Relaxed crystal structures

AgHf3S6 (P-31m), relaxed in r2SCAN+rVV10:
{"group": "P-31m", "cell": {"a": 6.236, "c": 6.345}, "sites": [["Ag", "1b", 0, 0, 0.5], ["Hf", "1a", 0, 0, 0], ["Hf", "2c", "1/3", "2/3", 0], ["S", "6k", 0.337, 0, 0.2336]]}

AgTa2S4 (P63/mmc), relaxed in r2SCAN+rVV10:
{"group": "P6_3/mmc", "cell": {"a": 6.694, "c": 14.229}, "sites": [["Ag", "4f", "2/3", "1/3", 0.4774], ["Ta", "2d", "2/3", "1/3", 0.25], ["Ta", "6h", 0.1635, 0.327, 0.25], ["S", "4f", "2/3", "1/3", 0.6445], ["S", "12k", 0.164, 0.328, 0.6407]]}

AgTa3S6 (P321), relaxed in r2SCAN+rVV10:
{"group": "P321", "cell": {"a": 5.794, "c": 14.052}, "sites": [["Ag", "2d", "1/3", "2/3", 0.224], ["Ta", "1a", 0, 0, 0], ["Ta", "2d", "1/3", "2/3", 0.0024], ["Ta", "3f", 0.3284, 0, 0.5], ["S", "6g", 0.3357, 0.0131, 0.11], ["S", "2c", 0, 0, 0.3885], ["S", "2d", "1/3", "2/3", 0.3921], ["S", "2d", "1/3", "2/3", 0.6087]]}

AgTa3S6 (P63/mcm), relaxed in r2SCAN+rVV10:
{"group": "P6_3/mcm", "cell": {"a": 5.776, "c": 13.724}, "sites": [["Ag", "2b", 0, 0, 0], ["Ta", "6g", 0.6651, 0, 0.25], ["S", "12k", 0.3341, 0, 0.137]]}

AgTaMo2S6 (Cmc21), relaxed in r2SCAN+rVV10:
{"group": "Cmc2_1", "cell": {"a": 9.734, "b": 5.61, "c": 14.261}, "sites": [["Ag", "4a", 0, 0.3267, 0.472], ["Ta", "4a", 0, 0.3194, 0.2445], ["Mo", "8b", 0.3311, 0.3272, 0.2428], ["S", "4a", 0, 0.6713, 0.3508], ["S", "4a", 0, 0.6609, 0.1378], ["S", "8b", 0.3264, 0.6512, 0.3529], ["S", "8b", 0.3322, 0.6573, 0.1337]]}

AgTaMo2S6 (Cmcm), relaxed in r2SCAN+rVV10:
{"group": "Cmcm", "cell": {"a": 9.703, "b": 5.595, "c": 14.026}, "sites": [["Ag", "4a", 0, 0, 0], ["Ta", "4c", 0, 0.3378, 0.25], ["Mo", "8g", 0.1666, 0.8389, 0.25], ["S", "8f", 0, 0.3237, 0.639], ["S", "16h", 0.1689, 0.1692, 0.1391]]}

AgTaMoS4 (Cmcm), relaxed in r2SCAN+rVV10:
{"group": "Cmcm", "cell": {"a": 6.537, "b": 11.303, "c": 14.473}, "sites": [["Ag", "8f", 0, 0.6331, 0.483], ["Ta", "4c", 0, 0.6528, 0.25], ["Ta", "4c", 0, 0.1525, 0.25], ["Mo", "8g", 0.2521, 0.4011, 0.25], ["S", "8f", 0, 0.6794, 0.6448], ["S", "8f", 0, 0.1798, 0.6423], ["S", "16h", 0.2543, 0.4349, 0.642]]}

AgVMoS4 (Cmcm), relaxed in r2SCAN+rVV10:
{"group": "Cmcm", "cell": {"a": 6.385, "b": 11.065, "c": 14.524}, "sites": [["Ag", "8f", 0, 0.6353, 0.4848], ["V", "4c", 0, 0.6654, 0.25], ["V", "4c", 0, 0.1646, 0.25], ["Mo", "8g", 0.2525, 0.4138, 0.25], ["S", "8f", 0, 0.672, 0.6473], ["S", "8f", 0, 0.1719, 0.6445], ["S", "16h", 0.2524, 0.4168, 0.6474]]}

AgVMoS4 (Pmma), relaxed in r2SCAN+rVV10:
{"group": "Pmma", "cell": {"a": 15.016, "b": 3.177, "c": 5.524}, "sites": [["Ag", "2a", 0, 0, 0], ["V", "2f", 0.25, 0.5, 0.2656], ["Mo", "2e", 0.25, 0, 0.7502], ["S", "4i", 0.1535, 0, 0.0974], ["S", "4j", 0.1472, 0.5, 0.585]]}

AgTaMoS4 (Cmcm), relaxed in r2SCAN:
{"group": "Cmcm", "cell": {"a": 6.562, "b": 11.35, "c": 14.622}, "sites": [["Ag", "8f", 0, 0.6323, 0.4837], ["Ta", "4c", 0, 0.6574, 0.25], ["Ta", "4c", 0, 0.157, 0.25], ["Mo", "8g", 0.2521, 0.4054, 0.25], ["S", "8f", 0, 0.675, 0.6458], ["S", "8f", 0, 0.176, 0.6437], ["S", "16h", 0.2535, 0.4303, 0.6434]]}

AgTaWS4 (Cmcm), relaxed in r2SCAN+rVV10:
{"group": "Cmcm", "cell": {"a": 6.518, "b": 11.279, "c": 14.535}, "sites": [["Ag", "8f", 0, 0.6313, 0.4836], ["Ta", "4c", 0, 0.6541, 0.25], ["Ta", "4c", 0, 0.1537, 0.25], ["W", "8g", 0.2523, 0.4029, 0.25], ["S", "8f", 0, 0.6775, 0.645], ["S", "8f", 0, 0.1777, 0.6424], ["S", "16h", 0.2542, 0.4336, 0.6422]]}

AgNbMoS4 (Cmcm), relaxed in r2SCAN+rVV10:
{"group": "Cmcm", "cell": {"a": 6.553, "b": 11.327, "c": 14.421}, "sites": [["Ag", "8f", 0, 0.633, 0.4823], ["Nb", "4c", 0, 0.6509, 0.25], ["Nb", "4c", 0, 0.151, 0.25], ["Mo", "8g", 0.2522, 0.4007, 0.25], ["S", "8f", 0, 0.6796, 0.6447], ["S", "8f", 0, 0.1799, 0.6422], ["S", "16h", 0.2549, 0.4366, 0.6412]]}

Ag4Hf3S8 (P4332), relaxed in r2SCAN+rVV10:
{"group": "P4_332", "cell": {"a": 10.783}, "sites": [["Ag", "4b", 0.625, 0.625, 0.625], ["Ag", "12d", 0.125, 0.6767, 0.5733], ["Hf", "12d", 0.125, 0.3872, 0.8628], ["S", "8c", 0.3737, 0.3737, 0.3737], ["S", "24e", 0.0939, 0.142, 0.3878]]}

AgTaMoS4 (Pmma), relaxed in r2SCAN+rVV10:
{"group": "Pmma", "cell": {"a": 15.049, "b": 3.248, "c": 5.644}, "sites": [["Ag", "2a", 0, 0, 0], ["Ta", "2f", 0.25, 0.5, 0.331], ["Mo", "2e", 0.25, 0, 0.818], ["S", "4i", 0.148, 0, 0.1535], ["S", "4j", 0.1458, 0.5, 0.6611]]}

AgTaMoS4 (P2/m), relaxed in r2SCAN+rVV10:
{"group": "P2/m", "cell": {"a": 5.644, "b": 3.258, "c": 14.14, "beta": 97.88}, "sites": [["Ag", "1a", 0, 0, 0], ["Ag", "1e", 0.5, 0.5, 0], ["Ta", "2n", 0.2607, 0.5, 0.2816], ["Mo", "2m", 0.7576, 0, 0.2782], ["S", "2m", 0.0521, 0, 0.1701], ["S", "2n", 0.5558, 0.5, 0.1708], ["S", "2m", 0.1254, 0, 0.3917], ["S", "2n", 0.6343, 0.5, 0.3897]]}
